Relaxed point defects in MnMg3O4 (C2/m)

Each is one defect in a periodic cell, named by the atoms that it adds and removes. Nearby atoms may have rearranged, and its site needn't be the most stable one. Unless it was free, the lattice is the bulk crystal's, which may come from another functional.

One O vacancy (Mg36Mn12O47), relaxed in r2SCAN+U:
95
Lattice="4.1024 -7.5265 5.1543 10.0367 3.0105 -0.0118 18.2412 6.0209 10.2967" pbc="T T T"
O 8.603 1.504 0.67
Mg 2.254 -1.533 1.298
Mg 7.288 -0.001 1.286
O 5.949 -1.514 1.977
O 10.955 -0.004 1.961
O 5.95 1.512 1.978
O 10.97 3.01 1.954
Mg 4.596 0 2.614
Mg 9.578 1.502 2.568
O 8.21 -0.001 3.176
O 13.23 1.506 3.165
Mg 11.879 3.011 3.845
Mg 6.864 -1.512 3.862
Mg 11.872 -0.007 3.851
Mg 6.863 1.508 3.862
O 5.547 -3.014 4.475
O 10.565 -1.51 4.466
O 10.567 1.505 4.46
O 15.589 3.009 4.468
Mn 9.125 -3.024 5.149
Mn 14.136 -1.503 5.139
Mn 9.124 -0.005 5.148
Mn 14.14 1.5 5.148
O 7.684 -4.518 5.829
O 12.7 -3.014 5.822
O 12.698 -0.004 5.818
O 17.719 1.503 5.819
O 12.7 3.01 5.816
O 17.719 4.516 5.817
Mg 11.384 -4.523 6.434
Mg 16.392 -2.983 6.442
Mg 11.389 -1.509 6.44
Mg 16.409 0.005 6.435
Mg 11.391 1.501 6.428
Mg 16.409 3.01 6.436
O 10.038 -3.01 7.124
O 15.055 -1.503 7.117
O 15.057 1.505 7.115
O 20.074 3.01 7.107
O 15.057 4.515 7.115
O 20.071 6.021 7.099
Mg 13.678 -3.008 7.722
Mg 18.706 -1.508 7.716
Mg 13.68 0.006 7.733
Mg 18.7 1.503 7.715
Mg 13.682 3.011 7.724
Mg 18.695 4.512 7.71
O 12.315 -4.515 8.327
O 17.332 -3.013 8.319
O 12.307 -1.507 8.326
O 17.324 -0.002 8.322
O 17.327 3.01 8.321
O 22.346 4.507 8.298
Mg 15.97 -1.496 9.009
Mg 20.993 0 8.998
Mg 15.964 1.504 9.009
Mg 20.996 3.012 8.994
Mg 15.965 4.516 9.009
Mg 20.985 6.021 8.95
O 14.668 -3.008 9.614
O 19.686 -1.506 9.617
O 14.651 0.014 9.627
O 19.685 1.506 9.615
O 19.69 4.517 9.613
O 24.71 6.02 9.606
Mn 13.226 -4.513 10.297
Mn 18.242 -3.005 10.303
Mn 18.241 -0.001 10.297
Mn 23.262 1.517 10.288
Mn 18.237 3.006 10.291
Mn 23.198 4.595 10.32
Mn 18.245 6.019 10.293
Mn 23.2 7.448 10.32
O 16.799 -1.501 10.972
O 21.819 0 10.97
O 21.823 3.011 10.969
O 26.84 4.516 10.967
Mg 20.51 -1.507 11.589
Mg 25.53 0.005 11.571
Mg 20.51 1.499 11.587
Mg 25.522 3.016 11.578
O 19.158 -0.003 12.272
O 24.175 1.503 12.263
Mg 22.798 0.003 12.864
Mg 27.819 1.501 12.875
Mg 22.809 3.012 12.868
Mg 27.82 4.511 12.865
O 21.429 -1.506 13.476
O 26.449 0.007 13.453
O 21.429 1.504 13.474
O 26.449 3.008 13.472
Mg 25.1 1.503 14.149
Mg 30.109 3.003 14.149
O 23.791 -0.003 14.769
O 28.793 1.49 14.771
